Relaxed crystal structures

KMnO4 (R-3m), relaxed in r2SCAN:
{"group": "R-3m", "cell": {"a": 5.729, "c": 22.656}, "sites": [["K", "6c", 0, 0, 0.8702], ["Mn", "6c", 0, 0, 0.5838], ["O", "6c", 0, 0, 0.6533], ["O", "18h", 0.848, 0.152, 0.5598]]}

K4Cr5O10 (R-3m), relaxed in r2SCAN:
{"group": "R-3m", "cell": {"a": 3.026, "c": 84.884}, "sites": [["K", "6c", 0, 0, 0.3685], ["K", "6c", 0, 0, 0.1055], ["Cr", "3a", 0, 0, 0], ["Cr", "6c", 0, 0, 0.2631], ["Cr", "6c", 0, 0, 0.4745], ["O", "6c", 0, 0, 0.3213], ["O", "6c", 0, 0, 0.0583], ["O", "6c", 0, 0, 0.4156], ["O", "6c", 0, 0, 0.2049], ["O", "6c", 0, 0, 0.1507]]}

K2Cr4O13 (C2), no spin, relaxed in r2SCAN:
{"group": "C2", "cell": {"a": 9.996, "b": 5.737, "c": 12.177, "beta": 106.57}, "sites": [["K", "4c", 0.3568, 0, 0.0693], ["Cr", "4c", 0.0573, -0.0011, 0.165], ["Cr", "4c", 0.071, 0.2712, 0.3922], ["O", "4c", 0.8904, -0.009, 0.1152], ["O", "4c", 0.1167, 0.2188, 0.1123], ["O", "4c", 0.1224, 0.7632, 0.1316], ["O", "4c", 0.105, 0.0341, 0.3177], ["O", "4c", -0.0364, 0.4367, 0.3073], ["O", "4c", 0.2088, 0.4107, 0.4455], ["O", "2b", 0, 0.1786, 0.5]]}

K2Cr4O13 (C2), relaxed in r2SCAN:
{"group": "C2", "cell": {"a": 9.987, "b": 5.738, "c": 12.178, "beta": 106.57}, "sites": [["K", "4c", 0.3569, 0, 0.0694], ["Cr", "4c", 0.0572, -0.001, 0.165], ["Cr", "4c", 0.0716, 0.2712, 0.3924], ["O", "4c", 0.8901, -0.0091, 0.115], ["O", "4c", 0.1166, 0.219, 0.1123], ["O", "4c", 0.1224, 0.7635, 0.1314], ["O", "4c", 0.1048, 0.0339, 0.3176], ["O", "4c", -0.0352, 0.4378, 0.3076], ["O", "4c", 0.2101, 0.409, 0.4459], ["O", "2b", 0, 0.1792, 0.5]]}
